Relaxed surfaces of BaCu2O4 (I41/a)

Miller indices refer to the conventional cell with roughly a = 6.2 Å, c = 9.7 Å. A slab's termination, or an adsorbate's site, needn't be the most stable one. Unless it was free, the lattice is the bulk crystal's, which may come from another functional.

A (001) slab (6 Ba, 12 Cu and 24 O atoms), relaxed in r2SCAN:
42
Lattice="6.27 0 0 0 6.27 0 0 0 29.9841" pbc="T T F"
Cu 3.133 1.492 8.718
O 4.575 0.422 8.794
O 1.691 2.563 8.793
Ba 6.268 4.627 8.913
O 1.93 0.173 9.241
O 4.336 2.811 9.24
Cu 4.943 1.422 10.3
Cu 1.324 1.563 10.301
O 0.848 3.154 11.053
O 5.419 6.101 11.053
Ba 3.133 4.628 11.238
O 1.489 0.586 11.851
O 4.778 2.4 11.85
Cu 6.26 3.125 12.656
Cu 0.007 6.131 12.656
O 1.555 3.783 13.364
O 4.712 5.474 13.364
Ba 3.133 1.494 13.775
O 5.383 3.089 14.263
O 0.883 6.168 14.263
Cu 1.566 4.628 14.992
Cu 4.701 4.628 14.992
O 2.248 3.089 15.721
O 4.018 6.168 15.721
Ba 6.268 1.494 16.209
O 4.69 3.783 16.62
O 1.577 5.474 16.62
Cu 3.125 3.125 17.328
Cu 3.142 6.131 17.328
O 4.624 0.586 18.133
O 1.643 2.4 18.134
Ba 6.268 4.628 18.746
O 3.983 3.154 18.931
O 2.285 6.101 18.931
Cu 1.808 1.422 19.684
Cu 4.459 1.563 19.683
O 5.065 0.173 20.743
O 1.201 2.811 20.744
Ba 3.133 4.627 21.071
O 1.44 0.422 21.19
O 4.826 2.563 21.191
Cu 6.268 1.492 21.266

A (211) slab (16 Ba, 32 Cu and 64 O atoms), relaxed in r2SCAN:
112
Lattice="6.4815 0 0 1.2488 21.3345 0 0 0 26.5532" pbc="T T F"
O 1.128 1.486 8.344
Cu 6.115 0.505 8.502
O 5.23 2.147 8.54
O 2.438 13.168 8.711
Ba 3.57 4.607 8.849
Ba 1.017 15.357 8.8
O 6.906 8.59 8.855
O 4.406 19.489 9
O 4.595 11.899 9.094
Cu 0.329 2.879 9.223
O 1.407 6.141 9.247
Cu 2.046 7.862 9.322
Ba 0.778 11.34 9.328
Cu 4.073 13.579 9.341
O 5.359 17.054 9.265
Cu 6.05 18.729 9.273
O 3.779 7.138 9.397
Cu 5.366 7.975 9.417
O 1.258 17.956 9.387
O 6.783 20.416 9.37
O 3.544 15.331 9.459
Cu 2.858 18.765 9.47
Ba 3.215 0.748 9.719
O 6.003 4.419 9.678
O 2.657 9.484 9.655
O 5.753 13.827 10.02
O 1.883 3.128 10.126
Cu 4.283 16.5 10.629
Cu 0.372 5.692 10.675
O 5.502 8.482 11.125
O 2.868 19.263 11.207
Ba 3.933 10.735 11.425
O 0.967 14.963 11.491
O 3.564 4.245 11.574
Ba 0.024 0.07 11.843
O 1.123 6.989 11.77
O 1.794 12.448 11.753
Cu 2.564 14.13 11.834
Cu 5.846 14.133 11.81
O 4.976 17.725 11.836
Cu 1.949 3.462 11.941
Cu 0.639 8.769 11.933
O 4.4 1.765 11.964
Cu 5.169 3.443 11.988
O 6.644 10.54 11.973
O 3.29 15.812 12.008
O 5.887 5.124 12.12
O 4.207 13.332 12.139
Cu 4.471 19.475 12.068
Ba 3.718 6.83 12.233
Ba 1.114 17.499 12.241
O 3.961 21.237 12.218
O 0.327 2.638 12.281
O 2.206 9.063 12.829
O 6.06 19.731 12.934
Cu 0.854 11.752 13.157
Cu 3.428 1.113 13.396
O 5.952 14.468 13.619
O 2.075 3.802 13.724
Ba 0.563 6.035 14.32
O 3.954 10.227 14.272
O 1.569 12.963 14.335
Ba 4.416 16.7 14.312
O 4.876 7.741 14.433
O 1.323 20.867 14.414
Cu 1.059 14.724 14.485
O 2.24 18.387 14.546
O 4.119 2.325 14.58
Cu 3.643 4.096 14.62
Cu 2.333 9.403 14.613
Cu 5.594 9.422 14.565
O 6.363 11.1 14.589
Ba 4.257 12.795 14.71
O 7.036 16.474 14.717
Cu 2.966 20.069 14.719
Cu 6.166 20.066 14.743
O 2.487 0.417 14.801
O 3.158 5.876 14.783
O 0.718 8.619 14.979
Ba 0.349 2.13 15.128
O 4.564 19.237 15.063
O 2.663 14.936 15.347
O 5.261 4.383 15.428
Cu 3.91 7.173 15.878
Cu 1.248 17.699 15.924
O 2.399 9.737 16.427
O 6.259 20.372 16.533
Ba 1.066 12.117 16.834
O 1.625 3.381 16.898
O 4.76 8.446 16.876
Cu 5.397 4.89 17.136
Cu 2.672 15.435 17.083
O 1.986 18.868 17.094
Ba 3.504 1.525 17.225
Cu 2.235 5.002 17.231
O 0.503 5.727 17.156
O 5.229 13.783 17.183
O 4.272 16.243 17.166
Cu 1.457 20.62 17.213
O 2.874 6.724 17.306
Cu 3.953 9.986 17.33
Cu 5.962 15.47 17.281
O 6.653 17.145 17.288
O 6.168 0.966 17.459
O 1.124 14.71 17.554
O 3.857 4.275 17.698
Ba 0.711 8.257 17.704
Ba 4.513 18.843 17.753
O 3.093 21.032 17.843
O 5.533 10.718 18.014
Cu 4.648 12.36 18.051
O 3.154 11.379 18.21

A (101) slab (8 Ba, 16 Cu and 32 O atoms), relaxed in r2SCAN:
56
Lattice="6.4815 0 0 -0.4163 10.9755 0 0 0 26.2512" pbc="T T F"
Cu 4.763 9.974 8.543
Ba 4.752 2.906 8.553
O 4.196 8.309 8.606
O 5.823 0.625 8.795
Ba 1.421 8.399 8.763
O 2.12 3.681 8.85
O 2.085 5.068 8.965
O 1.265 10.874 9.565
O 4.594 5.235 9.688
Cu 0.081 0.165 10.437
O 3.171 1.942 10.422
O -0.069 3.683 10.382
Cu 6.242 5.519 10.444
O 6.068 7.35 10.378
Cu 4.371 8.111 10.446
Cu 3.27 0.088 10.46
Cu 1.552 2.83 10.453
Cu 3.012 5.395 10.578
O 2.871 9.206 10.663
O 4.918 0.29 11.282
O 1.374 5.78 11.317
O 1.067 2.26 12.133
O 0.363 10.609 12.058
O 3.728 5.154 12.242
O 4.121 7.767 12.251
Ba 4.886 2.716 12.466
Ba 1.373 8.145 12.621
Cu 1.743 0.823 13.055
Cu 4.738 6.341 13.196
Ba 4.693 9.994 13.63
Ba 1.595 4.448 13.785
O 2.754 2.01 14.009
O 1.945 10.373 14.001
O 5.414 4.903 14.118
O 5.702 7.53 14.193
O 5.107 1.383 14.934
O 1.564 6.873 14.969
O 3.194 8.933 15.588
Cu 3.469 1.769 15.673
Cu 0.239 1.644 15.808
Cu 4.93 4.334 15.798
O 3.31 5.222 15.829
Cu -0.081 6.999 15.815
Cu 3.212 7.075 15.791
Cu 1.694 10.028 15.805
O 0.069 3.48 15.87
O -0.003 10.789 15.873
O 1.888 1.929 16.563
O 4.801 7.266 16.686
O 4.397 2.096 17.286
O 4.362 3.483 17.401
O 0.658 6.538 17.456
Ba 4.644 9.74 17.488
O 1.87 9.83 17.645
Ba 1.73 4.258 17.698
Cu 1.302 8.165 17.709

A (110) slab (12 Ba, 24 Cu and 48 O atoms), relaxed in r2SCAN:
84
Lattice="6.4815 0 0 0.8326 12.9363 0 0 0 29.1006" pbc="T T F"
O 0.723 8.02 7.848
O 3.906 9.211 8.219
Cu 5.506 8.284 8.272
Cu 2.287 8.342 8.581
O 1.225 2.503 8.794
O 2.397 3.214 8.757
Ba 7.232 11.687 8.928
Ba 6.796 4.976 8.954
O 4.8 11.325 9.451
O 5.008 0.643 9.642
O 4.228 4.784 9.626
O 5.337 7.059 9.649
Cu 4.132 9.743 9.997
Cu 3.69 6.443 10.145
Cu 4.255 12.933 10.185
Cu 3.509 3.219 10.265
O 3.092 8.216 10.405
O 2.591 12.238 10.649
O 2.055 5.9 10.763
O 2.874 1.605 10.855
Ba 0.214 1.683 11.249
Ba 0.556 8.152 11.384
O 0.709 10.811 11.537
O 0.308 4.362 11.63
O 4.799 9.822 11.687
O 4.523 3.305 11.811
Cu 2.343 11.342 12.225
Cu 1.926 4.891 12.297
Cu 5.59 11.363 12.294
Cu 5.189 4.898 12.358
O 3.543 5.498 12.948
O 3.952 11.94 12.918
O 5.893 6.466 13.022
O 6.361 12.88 12.987
Ba 3.408 1.606 13.491
Ba 3.773 8.118 13.484
O 1.781 3.871 13.821
O 2.153 10.339 13.766
O 0.728 1.574 13.962
O 1.152 8.048 13.984
Cu 7.094 9.714 14.548
Cu 0 0 14.55
Cu 0.22 3.222 14.553
Cu 0.416 6.468 14.55
O 6.162 4.888 15.117
O 6.586 11.362 15.138
O 5.161 2.598 15.335
O 5.533 9.065 15.279
Ba 3.541 4.818 15.617
Ba 3.907 11.33 15.609
O 0.953 0.056 16.114
O 1.421 6.47 16.079
O 3.362 0.996 16.182
O 3.771 7.438 16.153
Cu 2.125 8.038 16.743
Cu 1.725 1.574 16.807
Cu 5.388 8.045 16.804
Cu 4.971 1.594 16.876
O 2.791 9.632 17.29
O 2.515 3.115 17.414
O 7.006 8.574 17.47
O 6.605 2.126 17.564
Ba 6.758 4.785 17.717
Ba 7.1 11.253 17.852
O 4.44 11.331 18.245
O 5.259 7.037 18.337
O 4.723 0.698 18.452
O 4.222 4.72 18.695
Cu 3.805 9.717 18.836
Cu 3.06 0.004 18.916
Cu 3.624 6.494 18.955
Cu 3.182 3.193 19.104
O 1.977 5.878 19.451
O 3.086 8.152 19.474
O 2.306 12.294 19.459
O 2.514 1.612 19.649
Ba 0.518 7.961 20.146
Ba 0.082 1.249 20.173
O 4.917 9.723 20.344
O 6.089 10.434 20.306
Cu 5.027 4.594 20.52
Cu 1.808 4.652 20.828
O 3.409 3.725 20.882
O 6.591 4.916 21.253

A (321) slab (12 Ba, 24 Cu and 48 O atoms), relaxed in r2SCAN with the first 31 atoms held:
84
Lattice="6.4815 0 0 -2.2001 16.7672 0 0 0 25.8993" pbc="T T F"
O 3.583 15.409 11.158
Cu 4.073 13.648 11.321
O 4.564 11.888 11.483
O 0.521 9.123 11.733
O 2.875 10.048 11.933
Ba 0.728 11.796 11.962
O -0.823 14.081 12.138
Cu 0 0 12.176
O 5.104 2.686 12.213
Cu -1.1 8.384 12.176
Cu 2.141 8.384 12.176
Ba 3.553 4.972 12.39
O 1.406 6.719 12.418
O 3.761 7.644 12.618
O -0.283 4.879 12.868
Cu 0.208 3.119 13.031
O 0.699 1.359 13.193
O 0.937 15.361 13.444
O 3.291 16.286 13.644
Ba 3.345 1.266 13.672
O 1.794 3.552 13.848
Cu 0.416 6.238 13.886
O -0.961 8.924 13.924
Cu -0.684 14.622 13.886
Cu 2.557 14.622 13.886
Ba 3.969 11.209 14.1
O 1.823 12.957 14.128
O 4.177 13.882 14.328
O 0.134 11.117 14.579
Cu 0.624 9.357 14.741
O 1.115 7.597 14.904
O 1.89 16.062 8.071
Cu 3.894 0.978 8.223
O 3.898 13.214 8.357
Ba 4.371 15.793 8.443
O 4.184 2.63 8.65
Ba 0.501 9.19 8.891
Cu -0.944 12.531 8.867
Cu 2.334 12.64 8.939
O -0.268 14.169 8.887
O 1.935 7.024 9.04
O 4.864 10.854 9.005
O 0.758 11.799 9.069
Cu 3.572 4.227 9.167
O 3.028 9.234 9.474
O 4.136 5.805 9.714
Cu 3.535 7.518 9.688
O -0.011 2.855 9.889
Ba 0.261 5.586 10.226
O 2.222 3.846 10.296
O 5.196 7.967 10.399
Cu 1.576 2.155 10.477
Cu 4.834 2.317 10.452
Cu 3.845 10.509 10.461
O 0.895 0.471 10.648
O 2.447 13.247 10.615
Ba 0.949 15.55 10.643
O 3.237 1.512 10.963
O 3.608 4.796 15.082
O -0.536 5.782 15.397
Ba 3.763 7.467 15.362
O 2.247 9.763 15.45
Cu 5.233 4.117 15.632
Cu 1.948 4.173 15.575
Cu 0.839 12.508 15.59
O -0.615 15.131 15.664
Ba 0.224 0.801 15.776
O 4.471 2.466 15.885
O 0.368 3.423 16.114
O 1.657 13.87 16.496
Cu 0.922 15.509 16.566
Cu 3.851 1.208 16.969
O 3.908 11.217 17.031
O -0.198 12.14 17.038
Cu 2.321 10.381 17.128
Ba 4.162 13.82 17.12
O 2.506 16.318 17.148
O 2.335 0.275 17.179
Cu -0.886 10.439 17.212
O 2.055 4.885 17.305
O 4.898 8.783 17.273
O 2.815 5.98 17.516
Ba 0.34 7.128 17.522
O 0.766 9.734 17.676

A (211) slab (8 Ba, 16 Cu and 32 O atoms), relaxed in r2SCAN with the first 26 atoms held:
56
Lattice="6.4815 0 0 -2.6164 10.6672 0 0 0 26.0855" pbc="T T F"
O -0.961 8.528 11.056
Ba 0.104 0.089 11.596
O 3.553 4.292 11.614
O 1.115 7.061 11.811
O 4.439 1.809 11.905
Cu 1.933 3.491 11.932
Cu 5.173 3.491 11.932
Cu 0.624 8.825 11.932
O -0.574 5.173 11.96
O 0.134 10.588 12.054
O 0.312 2.69 12.251
Ba 3.761 6.893 12.268
O 2.21 9.121 12.809
Cu 3.449 1.099 13.277
O 2.072 3.744 13.744
Ba 0.52 5.972 14.285
O 3.97 10.175 14.303
O 4.148 2.277 14.499
O 2.459 0.389 14.648
Cu 3.657 4.04 14.621
O -1.626 7.692 14.593
Cu -0.892 9.374 14.621
Cu 2.349 9.374 14.621
O 3.166 5.804 14.743
O 0.728 8.573 14.939
Ba 0.312 2.109 14.957
O 1.148 1.544 8.345
Cu 6.107 0.58 8.379
O 5.248 2.261 8.49
Ba 3.618 4.722 8.874
O 0.557 8.846 8.865
Cu 0.359 2.973 9.169
O 1.49 6.39 9.217
Cu 2.194 8.075 9.158
O 2.924 9.774 9.195
O 3.881 7.291 9.266
Cu -0.99 8.099 9.31
O -0.359 4.597 9.489
Ba 3.266 0.811 9.599
O 1.899 3.211 10.104
Cu 0.431 5.829 10.595
O 5.267 4.321 15.418
Cu 3.854 7.048 15.962
O 2.442 9.67 16.416
O 1.586 3.241 16.831
Ba 3.511 1.462 17.119
Cu -1.116 4.771 17.14
O 0.469 5.594 17.138
O -1.856 8.212 17.108
Cu -2.384 9.954 17.148
Cu 2.181 4.849 17.228
O 6.181 0.965 17.341
O 2.796 6.551 17.34
O 3.819 4.143 17.682
Ba 0.684 8.188 17.693
O -0.764 10.362 17.811

A (321) slab (12 Ba, 24 Cu and 48 O atoms), relaxed in r2SCAN with the first 30 atoms held:
84
Lattice="6.4815 0 0 -2.2001 16.7672 0 0 0 25.8114" pbc="T T F"
O 3.344 1.406 11.07
O 3.583 15.409 11.321
Cu 4.073 13.648 11.483
O 4.564 11.888 11.645
O 0.521 9.123 11.896
O 2.875 10.048 12.096
Ba 0.728 11.796 12.124
Cu 0 0 12.338
Cu -1.1 8.384 12.338
Cu 2.141 8.384 12.338
O -0.823 14.081 12.301
O 5.104 2.686 12.376
Ba 3.553 4.972 12.552
O 1.406 6.719 12.581
O 3.761 7.644 12.781
O -0.283 4.879 13.031
Cu 0.208 3.119 13.193
O 0.699 1.359 13.356
O 0.937 15.361 13.606
Ba 3.345 1.266 13.835
O 3.291 16.286 13.806
O 1.794 3.552 14.011
Cu 0.416 6.238 14.048
Cu -0.684 14.622 14.048
Cu 2.557 14.622 14.048
O -0.961 8.924 14.086
Ba 3.969 11.209 14.262
O 1.823 12.957 14.291
O 4.177 13.882 14.491
O 0.134 11.117 14.741
O 2.943 3.016 7.933
Cu 3.546 1.38 8.21
O 1.477 16.44 8.243
O 3.826 13.25 8.506
Ba 4.163 15.958 8.625
O 5.139 1.624 8.947
Cu 3.281 4.313 9.046
Cu -1.01 12.575 9.008
O -0.378 14.228 8.966
Ba 0.511 9.17 9.099
Cu 2.288 12.641 9.101
O 1.966 6.94 9.191
O 4.832 10.874 9.158
O 0.697 11.833 9.236
O 3.056 9.159 9.674
O 4.157 5.683 9.787
Cu 3.568 7.426 9.847
O 0.125 2.906 10.316
Ba 0.256 5.534 10.394
O 2.408 3.795 10.516
O 5.221 7.87 10.575
Cu 3.85 10.491 10.627
Cu 1.706 2.115 10.654
Cu 5.018 2.131 10.672
O 0.955 0.46 10.836
O 2.444 13.244 10.774
Ba 0.899 15.529 10.751
Cu 0.615 9.349 14.857
O 3.684 4.683 15.121
O 1.078 7.603 15.077
O -0.581 5.809 15.53
Ba 3.708 7.38 15.555
O 2.248 9.746 15.566
Cu 1.994 4.306 15.717
Cu 5.293 4.123 15.805
Cu 0.845 12.486 15.757
O -0.604 15.126 15.832
Ba 0.287 0.852 15.931
O 4.584 2.448 16.079
O 0.443 3.562 16.373
O 1.652 13.839 16.684
Cu 0.949 15.493 16.717
Cu 3.924 1.185 17.121
O 2.255 5.453 17.061
O 3.921 11.153 17.18
O -0.186 12.075 17.201
O 2.392 0.282 17.311
Cu 2.332 10.32 17.257
Ba 4.174 13.786 17.262
O 2.548 16.29 17.293
O 4.898 8.715 17.442
Cu -0.872 10.365 17.36
Ba 0.404 6.998 17.65
O 0.786 9.656 17.802

A (314) slab (14 Ba, 28 Cu and 56 O atoms), relaxed in r2SCAN with the first 38 atoms held:
98
Lattice="6.4815 0 0 -0.4163 18.8769 0 0 0 26.2741" pbc="T T F"
O 3.38 6.544 11.333
Ba 4.653 18.81 11.318
O 2.423 0.403 11.449
O 5.069 2.677 11.684
Cu 4.965 5.694 11.698
O 4.862 8.711 11.711
Cu 4.757 15.132 11.698
O 1.026 10.984 11.947
O 0.069 4.843 12.062
Ba 4.861 11.454 12.078
O 5.747 16.556 12.297
Cu 0.208 3.057 12.457
Cu 3.449 3.057 12.457
O 0.734 8.435 12.617
Ba 1.62 13.537 12.837
O 0.347 1.271 12.852
O 5.456 14.006 12.968
Cu 1.933 0.42 13.217
O 1.829 3.437 13.231
Cu 1.724 9.859 13.217
O 1.62 16.28 13.203
O 4.474 5.711 13.466
Ba 1.829 6.181 13.597
O 3.102 18.447 13.582
O 2.715 11.282 13.817
Cu 0 16.661 13.977
Cu 3.241 16.661 13.977
O 4.183 3.162 14.137
Ba 5.069 8.263 14.356
O 3.38 14.874 14.372
O 2.423 8.733 14.488
Cu 5.173 4.585 14.736
O 5.069 11.007 14.723
Cu 4.965 14.024 14.736
O 4.862 17.041 14.75
O 1.442 0.438 14.985
Ba 5.277 0.908 15.116
O 0.069 13.174 15.101
O 3.713 5.566 8.091
O 4.793 0.683 8.171
O 2.996 16.862 8.183
Ba 4.542 10.482 8.274
Cu 0.04 0.919 8.366
Cu 2.843 18.684 8.352
O 2.248 11.744 8.624
O 4.53 13.04 8.628
Cu 4.399 15.975 8.787
O 0.902 2.511 8.883
Cu 4.735 6.743 8.853
O 5.977 15.188 8.941
O 1.521 0.034 9.039
Ba 4.669 3.305 9.008
O 5.636 8.24 9.248
Cu 6.184 13.421 9.345
Cu 2.957 13.195 9.537
Ba 1.62 5.375 9.719
O -0.131 11.646 9.748
O 5.52 5.584 9.969
O 1.607 8.009 10.14
O 1.329 13.838 10.106
Cu 1.843 1.54 10.155
Cu 1.551 11.024 10.177
Ba 1.337 16.522 10.392
O 3.152 10.145 10.458
O 4.025 16.315 10.511
O 2.677 3.042 10.771
Cu -0.004 8.396 10.914
Cu 3.237 8.353 10.92
O 3.724 13.756 11.117
O 6.171 5.954 15.318
Cu 3.454 11.339 15.521
Cu 0.215 11.377 15.504
O 0.634 16.689 15.674
O 0.304 9.593 15.918
Ba 2.086 3.165 16.075
O 5.75 3.405 16.076
Cu 1.796 18.027 16.139
O 2.212 6.198 16.305
Cu 1.919 8.773 16.253
O 1.842 11.715 16.291
O 4.391 14.194 16.445
O 3.219 0.57 16.837
O 3.659 8.224 16.776
Ba 1.736 14.416 16.785
Cu 3.77 6.433 17.145
O 4.303 11.531 17.181
O 2.541 16.844 17.257
O 3.799 4.644 17.365
Cu 0.803 6.411 17.441
O 4.363 0.321 17.544
Cu 5.562 4.586 17.459
Ba 5.012 16.617 17.46
Cu 5.118 13.067 17.602
O 0.808 4.642 17.808
O 1.162 8.166 17.79
O 5.449 6.393 18.147
Ba 5.406 9.305 18.167
O 6.057 14.261 18.406

A (132) slab (12 Ba, 24 Cu and 48 O atoms), relaxed in r2SCAN with the first 36 atoms held:
84
Lattice="6.4815 0 0 -0.8326 15.6835 0 0 0 26.7708" pbc="T T F"
O 0.069 1.522 11.359
O 0.996 15.383 11.493
Cu 4.965 2.426 11.557
O 1.62 5.153 11.621
Ba 4.653 8.307 11.557
Cu 1.308 10.268 11.557
Ba 4.445 12.228 11.557
O 3.38 3.33 11.754
O 2.007 8.613 11.937
O 3.351 14.632 12.07
Cu 0 5.013 12.471
Cu 3.241 5.013 12.471
O 2.298 11.078 12.872
O 4.474 1.413 13.006
O 3.102 6.696 13.188
O 4.862 4.873 13.321
Ba 1.829 1.719 13.385
Cu 1.516 7.6 13.385
O 4.653 10.327 13.449
Ba 1.204 13.482 13.385
Cu 4.341 15.442 13.385
O -0.069 8.504 13.583
O 5.04 13.788 13.765
O 0.734 4.123 13.899
Cu -0.208 10.187 14.3
Cu 3.033 10.187 14.3
O 6.163 0.569 14.701
O 1.026 6.587 14.834
O -0.347 11.871 15.016
O 1.413 10.047 15.15
Ba 5.069 2.972 15.214
Cu 1.724 4.933 15.214
Ba 4.861 6.893 15.214
Cu 4.549 12.774 15.214
O 1.204 15.501 15.278
O 2.963 13.678 15.411
O 2.473 8.979 8.008
O 0.949 11.179 8.032
Ba 4.252 13.958 8.012
O 1.646 14.446 8.445
Cu 4.098 8.307 8.503
Cu 2.58 10.673 8.648
O 5.047 6.855 8.848
Cu -0.427 10.469 8.892
O 2.485 0.039 9.031
O 3.11 5.013 9.042
O 4.293 10.067 9.244
O 2.829 12.337 9.407
Ba 1.292 7.04 9.57
Cu 1.129 13.07 9.694
O 5.03 0.029 9.768
Ba 1.694 3.137 9.776
Cu 4.731 5.259 9.791
O -0.535 13.85 9.871
O 5.372 3.528 10.13
O 0.247 9.466 10.33
Cu 2.604 15.441 10.635
Cu -0.648 15.539 10.621
O 5.823 5.997 11.092
O 0.674 11.958 11.125
O 2.301 3.231 15.605
O 3.704 9.244 15.751
Cu -0.44 15.274 16.087
Cu 2.858 15.353 16.115
O 2.932 5.656 16.354
O 4.003 11.781 16.622
O 3.666 1.404 16.683
Cu 4.739 10.188 16.87
Ba 1.428 12.088 17.002
O 4.452 15.198 16.992
Cu 2.15 2.317 17.22
Ba 1.506 7.727 17.239
O 5.908 6.301 17.475
O 0.297 14.31 17.486
O 0.467 2.894 17.594
O 5.699 8.977 17.833
O 4.745 3.957 17.886
Cu -0.027 4.662 17.89
Cu 3.147 4.747 17.905
O -0.415 10.311 18.158
Cu 1.768 0.009 18.357
O 1.577 5.286 18.504
Ba 5.118 1.458 18.776
O 2.371 1.56 18.914

A (213) slab (20 Ba, 40 Cu and 80 O atoms), relaxed in r2SCAN:
140
Lattice="12.9631 0 0 3.0326 13.6881 0 0 0 26.2751" pbc="T T F"
O 9.689 9.992 7.922
Ba 1.441 5.212 8.201
Ba 8.099 5.304 8.232
O 8.06 8.175 8.178
O 5.807 6.455 8.367
O 12.162 6.643 8.411
O 14.464 7.744 8.433
O 7.261 0.492 8.511
O 0.765 0.341 8.553
Cu 9.873 8.353 8.73
Cu 8.08 9.954 8.708
Cu 6.336 8.081 9.031
Cu 3.113 8.174 9.081
Cu 1.739 1.577 9.24
Cu 8.253 1.681 9.24
Cu 12.904 8.193 9.181
O 2.944 9.937 9.319
O 3.38 6.387 9.389
O 8.026 11.606 9.418
O 2.607 3.127 9.459
O 9.122 3.229 9.468
O 9.823 6.709 9.504
O 4.747 8.768 9.509
Ba 4.78 11.724 9.55
Ba 11.169 11.789 9.536
O 11.319 8.954 9.605
O 13.624 11.587 9.884
Cu 5.054 5.941 9.967
Cu 11.474 6.086 10.024
Ba 11.525 0.342 10.145
Ba 5.149 0.539 10.133
O 6.964 9.552 10.155
O 5.087 3.213 10.303
O 11.556 3.079 10.361
O 6.698 5.27 10.438
O 13.063 5.251 10.437
O 2.499 0.548 10.469
O 8.892 0.642 10.534
O 13.568 9.015 10.67
Cu 14.609 10.513 10.94
Cu 13.179 3.518 11.09
Cu 3.453 3.573 11.064
Cu 6.717 3.562 11.111
Cu 9.957 3.57 11.096
Cu 8.189 10.701 11.062
O 2.752 11.978 11.322
O 9.211 12.095 11.6
O 0.4 1.758 11.684
O 4.464 6.199 11.707
O 6.774 1.832 11.758
O 1.833 4.011 11.814
O 10.867 6.191 11.754
Ba 1.825 6.818 11.789
O 8.339 4.003 11.865
Ba 8.313 6.795 11.858
Cu 2 0.94 12.175
Cu 8.354 0.98 12.25
Ba 5.05 8.951 12.248
O 5.121 11.748 12.235
Ba 11.475 9.002 12.342
O 2.503 9.491 12.287
O 8.711 9.464 12.323
O 11.501 11.741 12.487
O 3.625 0.202 12.572
O 9.973 0.238 12.677
O 4.215 3.799 12.733
O 10.719 3.785 12.761
Cu 3.467 12.122 12.994
Cu 5.173 5.316 13.138
Cu 11.655 5.316 13.138
Cu 6.69 12.16 13.138
Cu 13.171 12.16 13.138
Cu 9.912 12.197 13.281
O 6.132 6.832 13.542
O 12.591 6.846 13.514
O 13.337 10.394 13.598
O 6.722 10.43 13.703
O 14.842 12.578 13.789
Ba 11.834 1.629 13.933
O 7.844 1.141 13.988
O 1.636 1.168 13.952
Ba 5.297 1.68 14.027
Cu 14.956 9.652 14.025
O 8.259 12.572 14.04
Cu 8.347 9.691 14.101
Ba 2.034 3.837 14.417
O 2.008 6.629 14.41
Ba 8.521 3.814 14.487
O 12.443 4.441 14.521
O 8.513 6.621 14.461
O 3.572 8.8 14.517
O 5.883 4.433 14.568
O 9.946 8.874 14.591
O 4.168 12.224 14.675
O 10.628 12.342 14.953
Cu 3.63 7.07 15.164
Cu 6.894 7.059 15.211
Cu 10.131 7.114 15.185
Cu 13.353 7.062 15.179
Cu 5.191 13.619 15.213
Cu 8.701 0.119 15.335
O 9.741 1.617 15.605
O 14.418 9.99 15.741
O 3.649 5.362 15.837
O 10.247 5.38 15.838
O 7.848 10.083 15.807
O 11.754 7.553 15.914
O 5.26 7.418 15.972
O 3.383 1.079 16.12
Ba 5.198 10.092 16.142
Ba 11.785 10.29 16.13
Cu 11.835 4.545 16.251
Cu 5.293 4.69 16.308
O 12.718 12.732 16.391
O 11.991 1.677 16.671
Ba 15.173 12.531 16.74
Ba 8.599 12.595 16.725
O 5.6 1.863 16.766
O 13.487 3.923 16.771
O 14.187 7.403 16.807
O 7.74 7.504 16.816
O 6.966 4.245 16.886
O 5.353 12.714 16.857
O 7.402 0.695 16.956
Cu 2.094 8.951 17.035
Cu 8.608 9.055 17.035
Cu 10.406 2.439 17.094
Cu 7.234 2.457 17.194
Cu 4.011 2.551 17.244
Cu 13.437 2.278 17.545
Cu 2.267 0.678 17.567
O 9.582 10.291 17.722
O 8.846 2.888 17.842
O 3.085 10.139 17.764
O 11.147 3.989 17.864
O 4.539 4.176 17.908
Ba 2.247 5.328 18.043
O 2.287 2.456 18.097
Ba 8.905 5.42 18.074
O 0.657 0.64 18.353

A (310) slab (12 Ba, 24 Cu and 48 O atoms), relaxed in r2SCAN with the first 33 atoms held:
84
Lattice="9.4561 0 0 -4.728 9.9137 0 0 0 27.8874" pbc="T T F"
Cu 2.364 0.991 11.732
Cu 0 5.948 11.732
O 1.59 2.65 11.865
O 0.774 0.134 12.056
Ba 3.546 4.461 12.228
O 0.774 8.789 12.399
O 1.59 6.273 12.59
Cu 0 2.974 12.723
Cu 2.364 7.931 12.723
O 3.138 9.589 12.857
O 3.954 7.073 13.048
Ba 5.91 1.487 13.219
O -0.774 5.815 13.39
O 7.866 3.299 13.581
Cu 0 0 13.715
Cu -2.364 4.957 13.715
O -3.138 6.615 13.848
O 5.502 4.099 14.039
Ba -1.182 8.427 14.21
O 0.774 2.841 14.382
O 1.59 0.325 14.573
Cu 2.364 1.983 14.706
Cu 4.728 6.94 14.706
O 3.138 3.641 14.84
O 3.954 1.125 15.031
Ba 1.182 5.453 15.202
O 3.954 9.78 15.373
O 3.138 7.264 15.564
Cu 4.728 3.965 15.697
Cu 2.364 8.922 15.697
O 6.318 0.667 15.831
O 0.774 8.064 16.022
Ba -1.182 2.478 16.193
O 0.955 1.403 8.44
Ba -1.226 7.462 8.369
O 6.234 6.231 8.715
O 3.308 2.471 8.808
Cu 2.568 0.805 8.927
Ba 1.067 3.725 9.242
O -2.855 9.108 9.185
O 4.345 0.302 9.27
Cu 4.66 5.722 9.274
O 3.971 7.452 9.445
O 2.95 5.336 9.742
Cu 4.813 2.246 9.755
Cu 2.236 7.017 9.84
O 1.643 8.741 9.809
Ba 8.591 0.297 9.932
O 5.354 4.133 10.039
O 0.553 6.371 10.038
O 6.5 2.063 10.437
Cu 7.142 3.776 10.641
Cu 0.154 9.259 10.768
O -1.637 5.488 10.895
O -0.723 3.025 11.043
Ba -3.407 7.53 11.278
O 3.932 1.886 11.558
O -1.469 9.325 11.658
O 5.577 6.886 16.327
O 6.323 4.226 16.521
Cu 4.679 0.984 16.696
Cu -2.355 5.872 16.66
O -0.789 5.02 16.782
Ba -3.345 9.33 17.098
O 4.1 3.821 17.395
O 3.023 1.415 17.509
O -1.548 7.382 17.489
Cu 0.327 7.6 17.731
Cu 2.492 3.137 17.779
O 1.911 4.852 17.973
O 5.347 0.684 18.349
Ba 3.827 6.593 18.282
O 1.878 8.192 18.398
Cu 7.023 0.015 18.526
O 0.763 2.823 18.513
O 7.602 1.71 18.74
Cu 0.341 4.648 18.829
O 4.095 9.481 18.876
Cu -0.085 1.316 19.066
Cu -1.66 6.196 19.149
O 6.054 5.996 19.248
O 0.126 6.497 19.219
Ba 5.888 3.422 19.29
O -1.218 4.554 19.795
